Relaxed crystal structures

ScPdSn (P-62c), relaxed in PBE:
{"group": "P-62c", "cell": {"a": 7.564, "c": 7.186}, "sites": [["Sc", "6h", 0.6151, 0.0146, 0.25], ["Pd", "4f", "1/3", "2/3", 0.0325], ["Pd", "2b", 0, 0, 0.25], ["Sn", "6g", 0.2763, 0, 0]]}

LaPdSn (Pnma), relaxed in PBE:
{"group": "Pnma", "cell": {"a": 7.693, "b": 4.792, "c": 8.077}, "sites": [["La", "4c", 0.0153, 0.25, 0.7009], ["Pd", "4c", 0.2995, 0.25, 0.415], ["Sn", "4c", 0.185, 0.25, 0.0869]]}

YPdSn (P-62m), relaxed in PBE:
{"group": "P-62m", "cell": {"a": 7.569, "c": 4.002}, "sites": [["Y", "3g", 0.5942, 0, 0.5], ["Pd", "2c", "1/3", "2/3", 0], ["Pd", "1b", 0, 0, 0.5], ["Sn", "3f", 0.259, 0, 0]]}

PrPdSn (P-62m), relaxed in PBE:
{"group": "P-62m", "cell": {"a": 7.697, "c": 4.178}, "sites": [["Pr", "3g", 0.5882, 0, 0.5], ["Pd", "2c", "1/3", "2/3", 0], ["Pd", "1b", 0, 0, 0.5], ["Sn", "3f", 0.2506, 0, 0]]}

PrPdSn (Pnma), relaxed in PBE:
{"group": "Pnma", "cell": {"a": 7.594, "b": 4.752, "c": 8.048}, "sites": [["Pr", "4c", 0.0124, 0.25, 0.7011], ["Pd", "4c", 0.301, 0.25, 0.416], ["Sn", "4c", 0.1877, 0.25, 0.0878]]}

MgPdSn (Pnma), relaxed in PBE:
{"group": "Pnma", "cell": {"a": 6.699, "b": 4.017, "c": 8.98}, "sites": [["Mg", "4c", 0.0106, 0.25, 0.6866], ["Pd", "4c", 0.2854, 0.25, 0.3378], ["Sn", "4c", 0.1767, 0.25, 0.0469]]}

ScPdSn (Pnma), relaxed in PBE:
{"group": "Pnma", "cell": {"a": 6.671, "b": 4.592, "c": 7.878}, "sites": [["Sc", "4c", 0.0054, 0.25, 0.7233], ["Pd", "4c", 0.2895, 0.25, 0.419], ["Sn", "4c", 0.2179, 0.25, 0.087]]}

NdPdSn (P-62m), relaxed in PBE:
{"group": "P-62m", "cell": {"a": 7.664, "c": 4.147}, "sites": [["Nd", "3g", 0.5888, 0, 0.5], ["Pd", "2c", "1/3", "2/3", 0], ["Pd", "1b", 0, 0, 0.5], ["Sn", "3f", 0.252, 0, 0]]}

SmPdSn (P-62m), relaxed in PBE:
{"group": "P-62m", "cell": {"a": 7.614, "c": 4.097}, "sites": [["Sm", "3g", 0.5903, 0, 0.5], ["Pd", "2c", "1/3", "2/3", 0], ["Pd", "1b", 0, 0, 0.5], ["Sn", "3f", 0.2544, 0, 0]]}

Sm3Pd2Sn3 (Cmcm), relaxed in PBE:
{"group": "Cmcm", "cell": {"a": 4.622, "b": 11.131, "c": 15.433}, "sites": [["Sm", "8f", 0, 0.4163, 0.1098], ["Sm", "4c", 0, 0.1442, 0.25], ["Pd", "8f", 0, 0.7049, 0.1049], ["Sn", "8f", 0, 0.1238, 0.0374], ["Sn", "4c", 0, 0.8516, 0.25]]}

SmPd2Sn (P63/mmc), relaxed in PBE:
{"group": "P6_3/mmc", "cell": {"a": 4.629, "c": 9.132}, "sites": [["Sm", "2c", "1/3", "2/3", 0.25], ["Sn", "2a", 0, 0, 0], ["Pd", "4f", "1/3", "2/3", 0.5837]]}
